Relaxed surfaces of InGaSnO5 (Pnma)

Miller indices refer to the conventional cell with roughly a = 10.5 Å, b = 3.8 Å, c = 10.2 Å. A slab's termination, or an adsorbate's site, needn't be the most stable one. Unless it was free, the lattice is the bulk crystal's, which may come from another functional.

A (011) slab (12 Ga, 12 In, 60 O and 12 Sn atoms), relaxed in r2SCAN:
96
Lattice="10.4524 0 0 0 11.0365 0 0 0 23.7554" pbc="T T F"
O 0.628 1.965 7.069
O 4.598 7.483 7.069
O 7.834 1.185 7.534
O 4.612 2.029 7.479
O 7.845 6.703 7.534
O 0.614 7.548 7.479
In 2.667 1.027 7.656
In 2.56 6.545 7.656
Sn 9.761 0.493 7.79
Sn 5.918 6.011 7.79
O 4.049 5.079 7.939
O 1.177 10.598 7.939
O 1.089 5.135 7.953
O 4.137 10.653 7.953
Ga 5.871 0.594 8.124
Ga 9.807 6.112 8.124
O 9.244 4.277 8.388
O 6.435 9.796 8.388
O 6.321 4.191 8.454
O 9.357 9.709 8.454
Sn 0.591 3.348 8.612
Sn 4.635 8.867 8.612
Ga 4.567 3.428 8.766
Ga 0.66 8.946 8.766
O 2.488 2.617 9.044
In 7.796 2.845 8.953
O 2.738 8.135 9.044
In 7.882 8.364 8.953
O 9.791 1.729 9.381
O 5.888 7.248 9.381
O 6.091 1.669 9.642
O 9.587 7.187 9.642
O 0.55 3.571 10.699
O 4.475 3.609 10.712
O 0.751 9.127 10.712
O 4.676 9.09 10.699
O 7.964 2.723 11.141
O 7.714 8.242 11.141
In 2.69 2.42 11.166
In 2.536 7.938 11.166
Sn 9.839 1.877 11.431
Sn 5.839 7.395 11.431
Ga 5.952 1.86 11.529
Ga 9.727 7.378 11.529
O 1.228 1.014 11.566
O 3.998 6.532 11.566
O 4.167 1.105 11.721
O 1.059 6.623 11.721
O 9.393 0.053 12.035
O 6.285 5.571 12.035
O 6.454 0.144 12.189
Ga 4.501 4.816 12.226
O 9.224 5.663 12.189
Ga 0.725 10.334 12.226
Sn 0.613 4.8 12.324
Sn 4.613 10.318 12.324
O 2.488 3.953 12.615
In 7.762 4.257 12.589
O 2.738 9.471 12.615
In 7.916 9.775 12.589
O 5.977 3.067 13.044
O 9.701 8.585 13.044
O 9.902 3.105 13.057
O 5.776 8.623 13.057
O 4.361 5.008 14.114
O 0.865 10.526 14.114
O 0.661 4.947 14.374
O 4.565 10.465 14.374
O 7.964 4.059 14.712
O 7.714 9.577 14.712
In 2.656 3.831 14.803
In 2.57 9.349 14.803
Ga 5.886 3.248 14.989
Ga 9.793 8.766 14.989
Sn 9.861 3.328 15.143
Sn 5.817 8.846 15.143
O 4.131 2.486 15.302
O 1.095 8.004 15.302
O 1.209 2.399 15.367
O 4.018 7.917 15.367
Ga 0.645 0.564 15.631
Ga 4.581 6.082 15.631
O 9.363 1.542 15.802
O 6.403 1.597 15.816
O 6.315 7.06 15.802
O 9.275 7.115 15.816
Sn 4.534 0.665 15.966
Sn 0.692 6.183 15.966
In 7.893 0.131 16.099
In 7.786 5.649 16.099
O 2.618 5.491 16.221
O 2.608 11.009 16.221
O 5.841 4.647 16.276
O 9.838 10.165 16.276
O 9.824 4.711 16.687
O 5.854 10.229 16.687

A (010) slab (12 Ga, 12 In, 60 O and 12 Sn atoms), relaxed in r2SCAN with the first 32 atoms held:
96
Lattice="10.3473 0 0 0 10.4524 0 0 0 23.9371" pbc="T T F"
Ga 4.026 0.629 11.009
O 9.765 0.63 11.009
O 2.141 1.199 11.009
In 0.614 2.655 11.009
O 4.822 2.681 11.009
O 2.026 4.119 11.009
O 9.747 4.539 11.009
Sn 3.918 4.598 11.009
Ga 1.148 5.855 11.009
O 5.756 5.856 11.009
O 3.033 6.425 11.009
O 0.352 7.907 11.009
In 4.56 7.881 11.009
O 3.148 9.345 11.009
Sn 1.255 9.824 11.009
O 5.774 9.765 11.009
Sn 9.092 0.628 12.928
O 4.573 0.687 12.928
O 7.2 1.107 12.928
O 9.996 2.545 12.928
In 5.787 2.571 12.928
O 7.315 4.027 12.928
O 4.592 4.596 12.928
Ga 9.199 4.598 12.928
O 0.6 5.914 12.928
Sn 6.429 5.854 12.928
O 8.321 6.334 12.928
O 5.525 7.772 12.928
In 9.734 7.797 12.928
O 8.206 9.254 12.928
O 0.582 9.823 12.928
Ga 6.322 9.824 12.928
O 2.098 4.138 6.73
O 3.076 9.365 6.73
O 9.935 0.679 7.015
O 5.586 5.906 7.015
O 4.73 2.615 7.143
Sn 3.997 4.553 7.132
O 0.444 7.841 7.143
Sn 1.177 9.779 7.132
O 2.179 1.17 7.195
In 0.688 2.672 7.232
O 2.994 6.397 7.195
In 4.486 7.898 7.232
Ga 4.006 0.651 7.402
O 10.006 4.571 7.354
Ga 1.168 5.877 7.402
O 5.515 9.798 7.354
Sn 9.139 0.627 8.981
In 5.782 2.576 9.049
O 7.297 4.037 8.989
Sn 6.382 5.853 8.981
In 9.739 7.802 9.049
O 8.224 9.263 8.989
O 7.217 1.105 9.073
O 10.002 2.517 9.092
O 4.565 4.581 9.073
Ga 9.168 4.596 9.112
O 8.304 6.332 9.073
O 5.519 7.743 9.092
O 0.609 9.807 9.073
Ga 6.353 9.822 9.112
O 4.497 0.79 9.198
O 0.676 6.016 9.198
O 9.671 4.436 14.739
O 5.85 9.662 14.739
Ga 3.994 0.63 14.825
O 4.829 2.709 14.845
Ga 1.18 5.856 14.825
O 0.345 7.936 14.845
O 9.738 0.646 14.864
O 2.123 1.19 14.949
In 0.609 2.65 14.888
O 2.044 4.121 14.864
O 5.783 5.872 14.864
O 3.051 6.416 14.949
In 4.565 7.877 14.888
O 3.13 9.347 14.864
Sn 3.965 4.599 14.956
Sn 1.208 9.826 14.956
Ga 9.18 4.576 16.535
Ga 6.341 9.802 16.535
O 4.832 0.655 16.583
O 0.341 5.881 16.583
In 5.861 2.555 16.705
O 7.353 4.056 16.742
In 9.66 7.781 16.705
O 8.168 9.282 16.742
Sn 9.17 0.673 16.805
O 9.904 2.612 16.794
Sn 6.351 5.899 16.805
O 5.617 7.838 16.794
O 4.762 4.547 16.923
O 0.412 9.773 16.923
O 7.271 1.088 17.207
O 8.25 6.314 17.207

A (111) slab (16 Ga, 16 In, 80 O and 16 Sn atoms), relaxed in r2SCAN:
128
Lattice="11.0365 0 0 1.3353 11.0547 0 0 0 29.0261" pbc="T T F"
O 6.46 3.264 7.067
O 9.712 6.258 7.829
O 4.346 6.266 7.892
Sn 5.3 4.552 7.972
Ga 7.353 2.779 8.647
O 9.028 9.238 8.571
O 3.679 3.706 8.767
Sn 10.527 7.752 8.752
O 3.437 8.94 8.876
O 6.818 7.01 9.133
O 9.02 3.388 9.161
In 8.372 5.484 9.23
Ga 4.944 7.674 9.151
In 2.721 5.556 9.307
O 1.293 6.966 9.27
O 6.53 4.317 9.5
O 11.524 9.353 9.489
O 7.136 1.256 9.561
O 5.847 9.271 9.643
In 4.343 10.705 9.636
O 1.998 1.591 9.728
In 9.965 10.802 9.703
Sn 7.676 8.642 10.008
Ga 2.091 8.566 10.183
O 4.495 0.872 10.418
O 9.349 7.283 10.358
O 3.874 6.898 10.503
O 9.91 1.062 10.567
Sn 3.574 2.677 10.633
Ga 9.23 2.874 10.99
O 2.7 4.499 11.103
O 2.804 10.343 11.092
O 8.42 10.28 11.09
Sn 0.727 1.239 11.286
O 8.513 4.856 11.347
Ga 6.176 1.154 11.356
O 5.305 2.884 11.629
O 10.951 3.08 11.653
O 1.947 7.977 12.037
O 7.478 7.97 11.993
O 7.857 2.297 12.189
Sn 9.233 6.557 12.248
O 2.421 2.162 12.31
Ga 3.652 6.525 12.336
In 6.704 4.203 12.366
In 1.294 4.299 12.627
O 5.385 5.77 12.659
O 11.019 5.872 12.682
O 10.045 8.18 13.133
In 3.086 9.615 13.073
In 8.586 9.694 13.125
O 4.419 8.063 13.16
O 0.622 0.604 13.266
O 6.113 0.577 13.257
Sn 6.247 7.432 13.507
Ga 11.786 7.44 13.506
O 2.437 5.899 13.648
O 7.905 6.055 13.659
O 9.967 10.986 13.865
O 4.547 10.771 14.027
Sn 2.369 1.554 14.249
Ga 7.746 1.629 14.174
O 1.485 9.243 14.444
O 7.014 3.584 14.497
O 7.048 9.152 14.529
O 1.54 3.492 14.582
Sn 10.357 0.126 14.777
Ga 4.98 0.052 14.852
O 9.514 1.964 14.999
O 4.095 1.749 15.162
O 6.157 6.68 15.367
O 11.624 6.836 15.378
Ga 2.276 5.295 15.52
Sn 7.815 5.303 15.519
O 1.068 1.076 15.76
O 6.613 1.104 15.769
In 5.475 3.042 15.901
O 4.016 4.555 15.893
O 9.643 4.672 15.866
In 10.976 3.12 15.953
O 3.042 6.863 16.344
O 8.676 6.965 16.368
In 1.73 8.436 16.399
Ga 10.409 6.21 16.69
In 7.357 8.532 16.66
O 11.64 10.573 16.716
Sn 4.829 6.179 16.778
O 6.205 10.438 16.837
O 1.078 4.758 16.989
O 6.583 4.766 17.034
O 3.11 9.655 17.373
O 8.756 9.851 17.397
Sn 0.963 0.442 17.74
Ga 6.55 0.526 17.67
O 5.548 7.879 17.68
O 11.257 2.392 17.934
O 5.642 2.455 17.936
O 11.361 8.236 17.923
Ga 4.831 9.861 18.036
Sn 10.488 10.059 18.393
O 2.817 0.618 18.459
O 10.187 5.837 18.523
O 8.231 0.808 18.608
O 4.712 5.452 18.668
Ga 0.933 4.169 18.843
Sn 6.386 4.093 19.018
O 10.728 0.089 19.298
In 4.097 1.933 19.323
In 9.719 2.03 19.39
O 8.214 3.464 19.384
O 5.59 0.425 19.465
O 2.537 3.382 19.537
O 7.531 8.419 19.527
In 11.34 7.179 19.719
O 1.732 5.769 19.756
In 5.69 7.251 19.796
Ga 9.117 5.061 19.875
O 7.243 5.725 19.893
O 5.041 9.347 19.866
O 10.624 3.795 20.15
Sn 3.534 4.983 20.274
O 10.383 9.029 20.259
Ga 6.709 9.957 20.379
O 5.033 3.498 20.455
O 9.716 6.469 21.134
Sn 8.761 8.183 21.055
O 4.35 6.477 21.197
O 7.601 9.471 21.959
